Relaxed structures: Pm-3m CsHgF3(110) on Pnma YF3(111)

2 cells of CsHgF3(110) on 1 of YF3(111), with [1-1-1] along [10-1]; the film is strained by +3.5% and −2.8% in the plane and +0.0% along its normal. The learned potential PET-MAD placed the film on the substrate, for up to three pairs of terminations. DFT then relaxed up to 6 Å on each side of the interface, with the rest of the substrate held and the rest of the film rigid, and the same atoms of each slab alone.

The interface (14 Cs, 114 F, 14 Hg and 24 Y atoms), relaxed in r2SCAN+rVV10:
166
Lattice="7.7075 0 0 2.4434 7.7188 0 0 0 56" pbc="T T F"
F 3.552 3.007 7.249
F 8.064 5.267 7.515
F 1.348 1.551 7.842
F 5.989 7.612 7.819
Y 1.575 3.658 8.291
F 3.412 5.198 8.318
F 9.597 7.419 8.417
Y 4.971 3.545 8.779
Y 4.04 7.314 8.928
F 7.195 3.179 9.07
F 5.757 5.55 9.138
Y 7.6 6.913 9.158
F 5.394 1.487 9.527
F 3.032 2.949 9.862
F 8.951 5.172 9.929
F 3.292 0.2 10.363
F 0.926 1.131 10.447
F 5.357 3.683 10.944
F 3.666 6.117 10.964
F 8.897 7.484 11.08
Y 6.758 1.968 11.436
F 8.596 3.321 11.637
F 7.04 5.761 11.598
Y 2.607 1.795 11.85
Y 9.205 5.488 12.168
F 3.212 3.951 12.353
F 4.796 1.478 12.462
Y 5.076 5.282 12.586
F 5.333 7.52 12.907
F 0.525 1.186 13.017
F 6.507 3.548 13.122
F 3.228 6.203 13.562
F 8.611 7.128 13.654
F 2.889 2.064 14.094
F 8.871 4.426 14.199
F 6.507 5.811 14.309
Y 4.319 0.346 14.619
F 4.601 4.142 14.739
F 6.168 1.672 14.841
Y 0.159 0.137 15.017
Y 6.793 3.808 15.375
F 0.785 2.274 15.55
F 4.795 7.522 15.653
Y 2.634 3.6 15.773
F 2.889 5.854 16.083
F 8.233 7.239 16.193
F 4.064 1.882 16.297
F 8.492 4.536 16.737
F 6.168 5.462 16.83
F 0.446 0.398 17.27
F 6.427 2.759 17.374
F 4.064 4.144 17.485
Y 4.319 6.398 17.795
F 2.158 2.476 17.915
F 3.725 0.005 18.017
Y 7.867 6.19 18.192
Y 4.35 2.142 18.551
F 6.049 0.608 18.726
F 2.352 5.856 18.828
Y 7.898 1.934 18.948
F 8.153 4.188 19.258
F 5.79 5.572 19.369
F 1.62 0.215 19.473
F 6.049 2.87 19.913
F 3.725 3.795 20.006
F 8.153 6.45 20.446
F 3.984 1.093 20.55
F 1.616 2.477 20.661
Y 1.88 4.727 20.97
F 7.427 0.799 21.119
F 3.728 6.056 21.193
Y 5.422 4.519 21.376
Y 1.913 0.488 21.722
F 6.045 6.667 21.892
F 7.628 4.201 22.02
Y 5.447 0.272 22.134
F 5.736 2.504 22.412
F 3.315 3.918 22.595
F 9.316 6.266 22.627
F 3.598 1.174 23.106
F 1.282 2.111 23.218
F 5.698 4.809 23.597
F 3.957 7.096 23.704
F 6.838 0.796 23.954
Y 7.128 3.084 24.171
F 7.422 6.834 24.256
F 8.994 4.399 24.504
Y 3.005 2.785 24.648
Y 9.662 6.497 24.83
F 5.166 2.548 25.052
Y 5.456 6.372 25.248
F 3.634 4.957 25.27
F 3.203 0.779 25.641
F 0.741 2.246 25.75
F 6.627 4.55 25.909
F 3.462 7.242 26.295
F 8.628 6.438 26.725
F 3.099 2.928 26.884
F 5.745 6.564 27.486
Hg 1.838 1.342 27.746
Cs 5.692 1.44 27.922
Hg 7.289 5.038 28.087
F 8.248 3.16 28.533
Cs 3.182 5.193 28.452
F 0.846 0.305 29.386
F 3.286 2.128 29.69
F 5.782 4.332 29.714
F 8.261 6.363 29.692
Hg 4.512 3.235 31.23
Hg 9.639 7.181 31.232
F 5.933 1.361 31.276
Cs 5.766 7.144 31.281
Cs 8.388 3.268 31.401
F 3.206 5.256 31.401
F 0.71 0.364 32.861
F 3.248 2.293 32.861
F 5.785 4.223 32.861
F 8.323 6.153 32.861
Hg 1.979 1.329 34.478
Cs 5.833 1.329 34.478
F 8.37 3.258 34.478
Cs 3.2 5.188 34.478
Hg 7.054 5.188 34.478
F 5.738 7.118 34.478
F 0.71 0.364 36.095
F 3.248 2.293 36.095
F 5.785 4.223 36.095
F 8.323 6.153 36.095
F 5.833 1.329 37.712
Hg 4.517 3.258 37.712
Cs 8.37 3.258 37.712
F 3.2 5.188 37.712
Cs 5.738 7.118 37.712
Hg 9.592 7.118 37.712
F 0.71 0.364 39.33
F 3.248 2.293 39.33
F 5.785 4.223 39.33
F 8.323 6.153 39.33
Hg 1.979 1.329 40.947
Cs 5.833 1.329 40.947
F 8.37 3.258 40.947
Cs 3.2 5.188 40.947
Hg 7.054 5.188 40.947
F 5.738 7.118 40.947
F 0.71 0.364 42.564
F 3.248 2.293 42.564
F 5.785 4.223 42.564
F 8.323 6.153 42.564
F 5.933 1.404 44.177
Hg 4.567 3.305 44.175
Cs 8.4 3.301 44.172
F 3.301 5.263 44.177
Cs 5.768 7.16 44.172
Hg 9.643 7.164 44.175
F 3.272 2.302 45.623
F 8.347 6.161 45.623
F 0.685 0.368 46.05
F 5.761 4.227 46.05
F 8.136 3.112 47.303
F 5.504 6.971 47.303
Cs 5.72 1.224 47.364
Hg 1.986 1.345 47.434
Cs 3.088 5.083 47.364
Hg 7.061 5.205 47.434
F 3.304 2.37 48.66
F 8.38 6.229 48.66

The strained slab of Pm-3m CsHgF3(110) alone (14 Cs, 42 F and 14 Hg atoms), relaxed in r2SCAN+rVV10:
70
Lattice="7.7075 0 0 2.4434 7.7188 0 0 0 35.84" pbc="T T F"
F 3.295 2.366 7.002
F 8.366 6.224 7.001
Hg 1.988 1.344 8.231
Hg 7.061 5.203 8.23
Cs 5.718 1.223 8.277
Cs 3.084 5.083 8.277
F 8.159 3.125 8.386
F 5.522 6.985 8.387
F 0.658 0.344 9.574
F 5.731 4.198 9.567
F 3.259 2.29 10.033
F 8.331 6.15 10.031
F 5.936 1.405 11.466
Hg 4.576 3.307 11.454
Cs 8.407 3.309 11.468
F 3.305 5.263 11.465
Cs 5.773 7.173 11.471
Hg 9.65 7.166 11.454
F 0.712 0.368 13.067
F 3.25 2.298 13.067
F 5.787 4.227 13.067
F 8.325 6.157 13.067
Hg 1.981 1.333 14.684
Cs 5.835 1.333 14.684
F 8.372 3.263 14.684
Cs 3.203 5.192 14.684
Hg 7.056 5.192 14.684
F 5.74 7.122 14.684
F 0.712 0.368 16.301
F 3.25 2.298 16.301
F 5.787 4.227 16.301
F 8.325 6.157 16.301
F 5.835 1.333 17.919
Hg 4.519 3.263 17.919
Cs 8.372 3.263 17.919
F 3.203 5.192 17.919
Cs 5.74 7.122 17.919
Hg 9.594 7.122 17.919
F 0.712 0.368 19.536
F 3.25 2.298 19.536
F 5.787 4.227 19.536
F 8.325 6.157 19.536
Hg 1.981 1.333 21.153
Cs 5.835 1.333 21.153
F 8.372 3.263 21.153
Cs 3.203 5.192 21.153
Hg 7.056 5.192 21.153
F 5.74 7.122 21.153
F 0.712 0.368 22.77
F 3.25 2.298 22.77
F 5.787 4.227 22.77
F 8.325 6.157 22.77
F 5.935 1.408 24.383
Hg 4.57 3.309 24.381
Cs 8.402 3.305 24.378
F 3.303 5.268 24.383
Cs 5.77 7.164 24.378
Hg 9.645 7.168 24.381
F 3.274 2.306 25.83
F 8.349 6.166 25.83
F 0.687 0.372 26.256
F 5.763 4.231 26.256
F 8.138 3.116 27.509
F 5.506 6.976 27.509
Cs 5.722 1.228 27.57
Hg 1.988 1.349 27.64
Cs 3.09 5.088 27.57
Hg 7.064 5.209 27.64
F 3.306 2.374 28.866
F 8.382 6.234 28.866
